Relaxed structures from a DFT study of these cases:
- (2,4-dimethylpentadienyl)(ethylcyclopentadienyl)ruthenium adsorbed on a full inhibitor layer of (dimethylamino)trimethylsilane (bound by SiMe3(NMe2) → SiC5H14N* + ½ H2; 1.9 per nm²) on bare Ru(0001)
- the reaction Ru(EtCp)(dmpd) → C14H19Ru* + H* (by C-H scission; Ru(EtCp)(dmpd) = (2,4-dimethylpentadienyl)(ethylcyclopentadienyl)ruthenium) at a full inhibitor layer of (dimethylamino)trimethylsilane (bound by SiMe3(NMe2) → SiC5H14N* + ½ H2; 1.9 per nm²) on bare Ru(0001)
- the reaction [C5H14NSi]* + Ru(EtCp)(dmpd) → dmpd* + [C5H14NSi]Ru(EtCp)* (Ru(EtCp)(dmpd) = (2,4-dimethylpentadienyl)(ethylcyclopentadienyl)ruthenium) at a full inhibitor layer of (dimethylamino)trimethylsilane (bound by SiMe3(NMe2) → SiC5H14N* + ½ H2; 1.9 per nm²) on bare Ru(0001)
- (2,4-dimethylpentadienyl)(ethylcyclopentadienyl)ruthenium adsorbed on a full inhibitor layer of (dimethylamino)trimethylsilane (bound by SiMe3(NMe2) → SiC5H14N* + ½ H2; 1.9 per nm²), less one molecule per cell, on bare Ru(0001)
- the reaction Ru(EtCp)(dmpd) → C14H19Ru* + H* (by C-H scission; Ru(EtCp)(dmpd) = (2,4-dimethylpentadienyl)(ethylcyclopentadienyl)ruthenium) at a full inhibitor layer of (dimethylamino)trimethylsilane (bound by SiMe3(NMe2) → SiC5H14N* + ½ H2; 1.9 per nm²), less one molecule per cell, on bare Ru(0001)

They can include metastable forms and reference structures, such as a clean host or a free molecule. Learned potentials proposed many of the starting structures, and made any amorphous part.

A slab (C10H28N2Ru100Si2), relaxed in r2SCAN+rVV10 with the first 50 atoms held:
142
Lattice="13.485 0 0 -6.7425 11.6784 0 0 0 25" pbc="T T F"
Ru 0 1.557 6
Ru 2.697 1.557 6
Ru 5.394 1.557 6
Ru 8.091 1.557 6
Ru 10.788 1.557 6
Ru -1.349 3.893 6
Ru 1.348 3.893 6
Ru 4.045 3.893 6
Ru 6.742 3.893 6
Ru 9.439 3.893 6
Ru -2.697 6.229 6
Ru 0 6.229 6
Ru 2.697 6.229 6
Ru 5.394 6.229 6
Ru 8.091 6.229 6
Ru -4.046 8.564 6
Ru -1.349 8.564 6
Ru 1.348 8.564 6
Ru 4.045 8.564 6
Ru 6.742 8.564 6
Ru -5.394 10.9 6
Ru -2.697 10.9 6
Ru 0 10.9 6
Ru 2.697 10.9 6
Ru 5.394 10.9 6
Ru 1.348 0.779 8.126
Ru 4.045 0.779 8.126
Ru 6.742 0.779 8.126
Ru 9.439 0.779 8.126
Ru 12.136 0.779 8.126
Ru 0 3.114 8.126
Ru 2.697 3.114 8.126
Ru 5.394 3.114 8.126
Ru 8.091 3.114 8.126
Ru 10.788 3.114 8.126
Ru -1.349 5.45 8.126
Ru 1.348 5.45 8.126
Ru 4.045 5.45 8.126
Ru 6.742 5.45 8.126
Ru 9.439 5.45 8.126
Ru -2.697 7.786 8.126
Ru 0 7.786 8.126
Ru 2.697 7.786 8.126
Ru 5.394 7.786 8.126
Ru 8.091 7.786 8.126
Ru -4.046 10.121 8.126
Ru -1.349 10.121 8.126
Ru 1.348 10.121 8.126
Ru 4.045 10.121 8.126
Ru 6.742 10.121 8.126
Ru 2.695 1.565 10.24
Ru 5.395 1.568 10.246
Ru 8.094 1.559 10.246
Ru 6.741 3.893 10.247
Ru -0.002 6.226 10.249
Ru -1.346 8.559 10.225
Ru 4.046 8.566 10.248
Ru -2.698 10.888 10.249
Ru 0.008 10.889 10.249
Ru 5.386 10.891 10.246
Ru 0.006 1.569 10.252
Ru 10.776 1.562 10.252
Ru -1.341 3.887 10.259
Ru 1.348 3.887 10.262
Ru 4.045 3.894 10.256
Ru 9.437 3.897 10.261
Ru -2.7 6.226 10.252
Ru 2.696 6.228 10.257
Ru 5.394 6.231 10.252
Ru 8.092 6.23 10.251
Ru -4.049 8.565 10.25
Ru 1.341 8.571 10.261
Ru 6.74 8.559 10.259
Ru -5.385 10.908 10.257
Ru 2.688 10.895 10.257
Ru 1.299 0.761 12.337
Ru 4.04 0.767 12.3
Ru 6.72 0.798 12.3
Ru 9.442 0.803 12.295
Ru 12.125 0.75 12.294
Ru 2.723 3.12 12.295
Ru 8.099 3.127 12.304
Ru 10.75 3.124 12.297
Ru 5.382 3.153 12.301
Ru 4.047 5.45 12.305
Ru 6.743 5.442 12.305
Ru -1.362 5.479 12.291
Ru 1.355 5.471 12.295
Ru 9.44 5.457 12.305
Ru -2.706 7.787 12.297
Ru -0.018 7.762 12.29
Ru 2.711 7.767 12.295
Ru 5.388 7.778 12.308
Ru 8.097 7.782 12.304
Ru -4.044 10.079 12.302
Ru 4.044 10.092 12.288
Ru 6.759 10.111 12.32
Ru -1.355 10.165 12.33
Ru 0.012 3.146 12.406
Ru 1.376 10.096 12.413
C 0.046 0.229 14.035
C -1.179 11.507 14.027
H 12.393 0.451 14.155
H 6.335 0.684 14.174
H 4.645 0.277 14.466
H 6.864 10.883 14.471
N 0.012 3.115 14.726
N 1.325 10.112 14.731
H 11.429 2.614 14.84
H -1.702 4.349 14.821
H -1.016 7.91 14.824
H 3.198 11.076 14.845
H 8.557 0.504 14.873
H 3.054 2.021 14.942
H 1.898 4.079 14.945
H 0.498 5.162 14.896
H 1.333 7.995 14.93
H 2.929 8.757 14.967
C -1.365 3.381 15.206
C 2.181 11.214 15.228
Si 0.617 1.49 15.291
C 0.865 4.198 15.271
C 1.888 8.861 15.292
Si -0.409 10.322 15.257
C -1.224 8.676 15.577
H -2.309 8.821 15.571
C 2.433 1.543 15.703
H 2.772 0.505 15.796
H -1.404 3.407 16.302
H 2.215 11.222 16.325
H 0.825 4.217 16.37
H 1.866 8.878 16.392
H -0.935 8.297 16.562
H 2.598 2.039 16.664
H 12.171 0.929 16.802
H 6.695 0.548 16.861
C -0.239 1.089 16.915
C -0.404 11.196 16.921
H 0.192 0.162 17.304
H -1.433 11.226 17.29
H -0.087 1.86 17.674
H 0.192 10.669 17.672

A slab (C24H48N2Ru101Si2), relaxed in r2SCAN+rVV10 with the first 50 atoms held:
177
Lattice="13.485 0 0 -6.7425 11.6784 0 0 0 27.5" pbc="T T F"
Ru 0 1.557 6
Ru 2.697 1.557 6
Ru 5.394 1.557 6
Ru 8.091 1.557 6
Ru 10.788 1.557 6
Ru -1.349 3.893 6
Ru 1.348 3.893 6
Ru 4.045 3.893 6
Ru 6.742 3.893 6
Ru 9.439 3.893 6
Ru -2.697 6.229 6
Ru 0 6.229 6
Ru 2.697 6.229 6
Ru 5.394 6.229 6
Ru 8.091 6.229 6
Ru -4.046 8.564 6
Ru -1.349 8.564 6
Ru 1.348 8.564 6
Ru 4.045 8.564 6
Ru 6.742 8.564 6
Ru -5.394 10.9 6
Ru -2.697 10.9 6
Ru 0 10.9 6
Ru 2.697 10.9 6
Ru 5.394 10.9 6
Ru 1.348 0.779 8.126
Ru 4.045 0.779 8.126
Ru 6.742 0.779 8.126
Ru 9.439 0.779 8.126
Ru 12.136 0.779 8.126
Ru 0 3.114 8.126
Ru 2.697 3.114 8.126
Ru 5.394 3.114 8.126
Ru 8.091 3.114 8.126
Ru 10.788 3.114 8.126
Ru -1.349 5.45 8.126
Ru 1.348 5.45 8.126
Ru 4.045 5.45 8.126
Ru 6.742 5.45 8.126
Ru 9.439 5.45 8.126
Ru -2.697 7.786 8.126
Ru 0 7.786 8.126
Ru 2.697 7.786 8.126
Ru 5.394 7.786 8.126
Ru 8.091 7.786 8.126
Ru -4.046 10.121 8.126
Ru -1.349 10.121 8.126
Ru 1.348 10.121 8.126
Ru 4.045 10.121 8.126
Ru 6.742 10.121 8.126
Ru 0 1.571 10.237
Ru 2.702 1.569 10.235
Ru 5.394 1.56 10.249
Ru 8.086 1.561 10.248
Ru 10.78 1.56 10.247
Ru 6.737 3.886 10.249
Ru 0.002 6.219 10.25
Ru 8.095 6.24 10.245
Ru -4.033 8.571 10.225
Ru -1.341 8.555 10.239
Ru 4.033 8.561 10.248
Ru -5.398 10.907 10.241
Ru -1.336 3.889 10.259
Ru 1.339 3.886 10.261
Ru 4.045 3.899 10.253
Ru 9.435 3.893 10.251
Ru -2.701 6.226 10.251
Ru 2.691 6.226 10.26
Ru 5.389 6.226 10.25
Ru 1.346 8.568 10.267
Ru 6.749 8.565 10.269
Ru -2.688 10.89 10.251
Ru 0.005 10.886 10.255
Ru 2.69 10.889 10.258
Ru 5.381 10.889 10.254
Ru 1.34 0.751 12.299
Ru 4.045 0.78 12.28
Ru 6.74 0.821 12.276
Ru 9.457 0.795 12.289
Ru 12.082 0.766 12.259
Ru 2.726 3.119 12.298
Ru 5.379 3.094 12.299
Ru 8.091 3.088 12.294
Ru 10.751 3.133 12.294
Ru 4.001 5.434 12.299
Ru 6.735 5.425 12.31
Ru 9.487 5.434 12.292
Ru -1.367 5.46 12.29
Ru 1.361 5.451 12.301
Ru -2.676 7.741 12.31
Ru -0.012 7.75 12.311
Ru 2.69 7.751 12.294
Ru 5.372 7.782 12.332
Ru -4.062 10.133 12.306
Ru -1.366 10.148 12.338
Ru 4.046 10.134 12.286
Ru 6.741 10.178 12.326
Ru -0.004 3.071 12.408
Ru 8.053 7.752 12.408
Ru 1.362 10.137 12.398
H -4.044 8.508 13.331
C 6.962 7.102 14.029
C -5.736 11.495 14.191
C -1.553 10.59 14.424
H 6.825 10.896 14.402
H 7.852 5.064 14.539
H 0.207 7.352 14.496
C 6.997 5.732 14.598
H -4.89 10.918 14.613
H 9.338 0.332 14.659
N -0.11 2.753 14.707
H 11.313 3.257 14.668
C 5.798 7.726 14.695
H 5.567 8.784 14.684
N 1.41 10.253 14.698
H -1.511 11.667 14.657
H 11.645 1.512 14.755
H 3.026 2.698 14.831
H -2.511 10.22 14.816
H 7.598 0.623 14.86
H 2.399 8.382 14.868
H 3.462 9.802 14.86
H 1.286 4.323 15.032
C 11.976 2.495 15.109
H -0.415 4.805 15.07
C 1.677 11.637 15.14
C 2.502 9.412 15.223
Si 0.947 1.358 15.266
Si -0.21 9.731 15.344
C 0.291 4.021 15.361
H -1.297 7.526 15.407
C -0.259 7.866 15.359
H -3.727 8.164 15.411
H 7.244 3.072 15.527
H 4.867 3.752 15.451
C 5.92 5.55 15.538
H -3.177 5.865 15.456
C 2.65 2.029 15.613
C 5.201 6.771 15.603
H 3.359 1.198 15.68
H 8.564 0.004 16.229
H 11.863 2.539 16.201
C 5.541 4.251 16.163
H 4.315 6.943 16.199
H 0.268 7.485 16.242
Ru 7.243 7.188 16.271
C -4.28 8.127 16.347
H 2.517 9.421 16.324
C 6.713 3.322 16.451
H 0.275 3.923 16.458
C 10.137 5.769 16.533
H 2.666 2.569 16.565
H 9.717 4.779 16.728
H 12.794 0.277 16.844
C 0.255 0.818 16.932
H 6.362 2.387 16.892
H -4.31 9.067 16.882
H -2.37 5.828 17.024
C 9.242 6.875 17.026
H 7.423 3.786 17.139
H 4.953 4.435 17.068
C -0.279 10.236 17.159
H -0.383 11.316 17.288
H 0.98 0.129 17.376
H 0.116 1.643 17.637
H -1.169 9.77 17.594
H 0.581 9.902 17.747
C 6.908 8.621 17.845
H 7.662 9.395 17.868
H 5.898 9.002 17.98
C 8.309 6.569 18.064
C 7.145 7.328 18.404
H 8.345 5.556 18.455
H 5.099 6.991 18.952
H 6.132 5.563 19.145
C 6.094 6.65 19.241
H 6.232 6.904 20.297

A slab (C24H48N2Ru101Si2), relaxed in r2SCAN+rVV10 with the first 50 atoms held:
177
Lattice="13.485 0 0 -6.7425 11.6784 0 0 0 27.5" pbc="T T F"
Ru 0 1.557 6
Ru 2.697 1.557 6
Ru 5.394 1.557 6
Ru 8.091 1.557 6
Ru 10.788 1.557 6
Ru -1.349 3.893 6
Ru 1.348 3.893 6
Ru 4.045 3.893 6
Ru 6.742 3.893 6
Ru 9.439 3.893 6
Ru -2.697 6.229 6
Ru 0 6.229 6
Ru 2.697 6.229 6
Ru 5.394 6.229 6
Ru 8.091 6.229 6
Ru -4.046 8.564 6
Ru -1.349 8.564 6
Ru 1.348 8.564 6
Ru 4.045 8.564 6
Ru 6.742 8.564 6
Ru -5.394 10.9 6
Ru -2.697 10.9 6
Ru 0 10.9 6
Ru 2.697 10.9 6
Ru 5.394 10.9 6
Ru 1.348 0.779 8.126
Ru 4.045 0.779 8.126
Ru 6.742 0.779 8.126
Ru 9.439 0.779 8.126
Ru 12.136 0.779 8.126
Ru 0 3.114 8.126
Ru 2.697 3.114 8.126
Ru 5.394 3.114 8.126
Ru 8.091 3.114 8.126
Ru 10.788 3.114 8.126
Ru -1.349 5.45 8.126
Ru 1.348 5.45 8.126
Ru 4.045 5.45 8.126
Ru 6.742 5.45 8.126
Ru 9.439 5.45 8.126
Ru -2.697 7.786 8.126
Ru 0 7.786 8.126
Ru 2.697 7.786 8.126
Ru 5.394 7.786 8.126
Ru 8.091 7.786 8.126
Ru -4.046 10.121 8.126
Ru -1.349 10.121 8.126
Ru 1.348 10.121 8.126
Ru 4.045 10.121 8.126
Ru 6.742 10.121 8.126
Ru 0.003 1.571 10.249
Ru 2.695 1.562 10.24
Ru 10.779 1.563 10.25
Ru 6.738 3.883 10.246
Ru -2.701 6.225 10.245
Ru -0.003 6.228 10.247
Ru 5.386 6.225 10.249
Ru -4.041 8.569 10.222
Ru -1.348 8.556 10.232
Ru 4.035 8.566 10.246
Ru 5.384 10.89 10.242
Ru 5.393 1.565 10.252
Ru 8.09 1.557 10.254
Ru -1.338 3.886 10.261
Ru 1.342 3.885 10.26
Ru 4.043 3.895 10.255
Ru 9.433 3.893 10.257
Ru 2.694 6.226 10.254
Ru 8.096 6.241 10.251
Ru 1.335 8.57 10.264
Ru 6.753 8.556 10.259
Ru -5.386 10.905 10.252
Ru -2.696 10.886 10.261
Ru 0.003 10.887 10.251
Ru 2.689 10.897 10.252
Ru 12.123 0.747 12.294
Ru 1.304 0.764 12.331
Ru 4.019 0.787 12.295
Ru 6.711 0.794 12.312
Ru 9.451 0.805 12.293
Ru 2.723 3.119 12.293
Ru 5.365 3.122 12.295
Ru 8.104 3.097 12.296
Ru 10.743 3.13 12.298
Ru 4.003 5.426 12.296
Ru 6.731 5.421 12.31
Ru 9.486 5.44 12.291
Ru -1.356 5.478 12.292
Ru 1.35 5.47 12.296
Ru -2.722 7.757 12.311
Ru -0.016 7.754 12.301
Ru 2.679 7.762 12.285
Ru 5.365 7.783 12.319
Ru -4.064 10.083 12.313
Ru 4.028 10.114 12.27
Ru 6.766 10.151 12.299
Ru 0.013 3.141 12.409
Ru 8.06 7.765 12.389
Ru 1.396 10.104 12.406
Ru -1.331 10.175 12.377
H -2.705 9.325 13.353
C 0.056 0.195 14.024
C 6.942 7.133 14.017
C -1.052 11.447 14.116
H 12.409 0.428 14.156
H 6.406 0.671 14.218
H 6.887 10.85 14.466
H 4.754 0.163 14.553
H 7.764 5.085 14.591
C 6.92 5.767 14.601
C 5.743 7.783 14.629
H 5.538 8.847 14.626
N 0.049 3.074 14.746
N 1.514 10.175 14.728
H 3.32 11.267 14.74
H 8.609 0.596 14.839
H -1.657 4.311 14.846
H -0.755 7.876 14.81
H 3.088 1.918 14.938
H 11.466 2.581 14.885
H 1.941 4.026 14.949
H 0.547 5.115 14.939
H 1.67 8.066 14.926
H 3.207 8.938 14.871
C -1.321 3.347 15.239
C 2.315 11.334 15.176
Si 0.645 1.439 15.287
C 0.913 4.144 15.295
H -3.226 6.345 15.279
H -4.054 8.572 15.348
C 2.183 8.97 15.257
Si -0.198 10.295 15.313
H 4.663 3.857 15.442
H 6.981 3.038 15.497
C 5.798 5.613 15.49
C 5.099 6.841 15.521
C -0.866 8.589 15.633
C 2.461 1.461 15.708
H 2.778 0.417 15.81
H -1.937 8.669 15.835
C 5.369 4.339 16.137
H 4.196 7.028 16.087
H -1.349 3.383 16.337
Ru 7.116 7.275 16.251
C -4.541 8.429 16.31
H 2.408 11.351 16.271
C 6.506 3.37 16.427
H 0.89 4.142 16.395
C -3.354 6.174 16.353
H 2.224 8.991 16.358
H 9.806 5.141 16.503
H -0.39 8.176 16.528
H 2.635 1.963 16.665
H 12.189 0.884 16.79
H -2.368 6.295 16.816
C -0.218 1.02 16.905
H 6.127 2.486 16.942
C 9.154 7.162 16.931
H -4.652 9.334 16.893
H 6.945 0.449 16.991
H 4.805 4.565 17.047
C -0.174 11.105 17.011
H 7.272 3.836 17.053
H 0.193 0.073 17.269
H -1.199 11.137 17.393
H -0.05 1.768 17.685
H 0.42 10.534 17.731
C 6.665 8.589 17.892
H 7.326 9.444 17.944
C 8.3 6.709 17.986
H 5.622 8.844 18.073
H 8.466 5.691 18.329
C 7.068 7.31 18.391
H 5.092 6.709 18.967
H 6.296 5.414 19.098
C 6.128 6.485 19.227
H 6.257 6.725 20.287

A slab (C10H28N2Ru100Si2), relaxed in r2SCAN+rVV10 with the first 50 atoms held:
142
Lattice="13.485 0 0 -6.7425 11.6784 0 0 0 25" pbc="T T F"
Ru 0 1.557 6
Ru 2.697 1.557 6
Ru 5.394 1.557 6
Ru 8.091 1.557 6
Ru 10.788 1.557 6
Ru -1.349 3.893 6
Ru 1.348 3.893 6
Ru 4.045 3.893 6
Ru 6.742 3.893 6
Ru 9.439 3.893 6
Ru -2.697 6.229 6
Ru 0 6.229 6
Ru 2.697 6.229 6
Ru 5.394 6.229 6
Ru 8.091 6.229 6
Ru -4.046 8.564 6
Ru -1.349 8.564 6
Ru 1.348 8.564 6
Ru 4.045 8.564 6
Ru 6.742 8.564 6
Ru -5.394 10.9 6
Ru -2.697 10.9 6
Ru 0 10.9 6
Ru 2.697 10.9 6
Ru 5.394 10.9 6
Ru 1.348 0.779 8.126
Ru 4.045 0.779 8.126
Ru 6.742 0.779 8.126
Ru 9.439 0.779 8.126
Ru 12.136 0.779 8.126
Ru 0 3.114 8.126
Ru 2.697 3.114 8.126
Ru 5.394 3.114 8.126
Ru 8.091 3.114 8.126
Ru 10.788 3.114 8.126
Ru -1.349 5.45 8.126
Ru 1.348 5.45 8.126
Ru 4.045 5.45 8.126
Ru 6.742 5.45 8.126
Ru 9.439 5.45 8.126
Ru -2.697 7.786 8.126
Ru 0 7.786 8.126
Ru 2.697 7.786 8.126
Ru 5.394 7.786 8.126
Ru 8.091 7.786 8.126
Ru -4.046 10.121 8.126
Ru -1.349 10.121 8.126
Ru 1.348 10.121 8.126
Ru 4.045 10.121 8.126
Ru 6.742 10.121 8.126
Ru 2.694 1.565 10.241
Ru 5.396 1.568 10.246
Ru 8.095 1.559 10.246
Ru 6.741 3.894 10.247
Ru -0.002 6.226 10.249
Ru -1.346 8.559 10.226
Ru 4.046 8.566 10.248
Ru 0.008 10.888 10.25
Ru 5.385 10.892 10.245
Ru 0.006 1.569 10.252
Ru 10.776 1.561 10.252
Ru -1.341 3.888 10.26
Ru 1.348 3.887 10.262
Ru 4.045 3.894 10.256
Ru 9.437 3.896 10.261
Ru -2.699 6.227 10.253
Ru 2.696 6.228 10.257
Ru 5.394 6.231 10.252
Ru 8.092 6.23 10.251
Ru -4.049 8.566 10.25
Ru 1.341 8.572 10.26
Ru 6.741 8.557 10.258
Ru -5.385 10.909 10.257
Ru -2.698 10.888 10.25
Ru 2.688 10.896 10.257
Ru 12.127 0.749 12.294
Ru 1.297 0.76 12.336
Ru 4.04 0.767 12.302
Ru 6.719 0.797 12.3
Ru 9.441 0.802 12.295
Ru 2.723 3.121 12.296
Ru 8.098 3.128 12.303
Ru 10.75 3.125 12.298
Ru 5.382 3.153 12.302
Ru 4.047 5.449 12.305
Ru 6.742 5.443 12.305
Ru -1.361 5.481 12.291
Ru 1.355 5.47 12.295
Ru 9.44 5.456 12.304
Ru -2.707 7.787 12.299
Ru -0.018 7.762 12.29
Ru 2.711 7.766 12.294
Ru 5.389 7.777 12.308
Ru 8.098 7.781 12.306
Ru -4.044 10.08 12.301
Ru 4.044 10.092 12.287
Ru 6.759 10.109 12.316
Ru -1.355 10.165 12.331
Ru 0.011 3.147 12.408
Ru 1.376 10.096 12.412
C 0.052 0.238 14.041
C -1.176 11.512 14.028
H 12.399 0.457 14.158
H 6.339 0.689 14.172
H 4.65 0.284 14.469
H 6.873 10.893 14.477
N 0.005 3.121 14.726
N 1.33 10.114 14.727
H 11.427 2.6 14.843
H -1.721 4.339 14.816
H -1.007 7.919 14.829
H 3.21 11.063 14.843
H 8.578 0.502 14.852
H 3.054 2.032 14.936
H 1.881 4.103 14.946
H 0.468 5.171 14.909
H 1.325 7.997 14.932
H 2.926 8.749 14.962
C -1.375 3.376 15.206
C 2.192 11.213 15.22
Si 0.619 1.5 15.295
C 0.847 4.209 15.276
C 1.886 8.86 15.29
Si -0.402 10.33 15.258
C -1.22 8.687 15.578
H -2.305 8.831 15.561
C 2.435 1.566 15.707
H 2.777 0.532 15.823
H -1.415 3.406 16.302
H 2.222 11.232 16.316
H 0.81 4.217 16.375
H 1.868 8.882 16.39
H -0.939 8.309 16.567
H 2.597 2.083 16.657
H 12.175 0.941 16.809
H 6.719 0.556 16.856
C -0.235 1.098 16.92
C -0.389 11.208 16.92
H 0.194 0.17 17.308
H -1.418 11.248 17.29
H -0.08 1.868 17.681
H 0.202 10.678 17.673
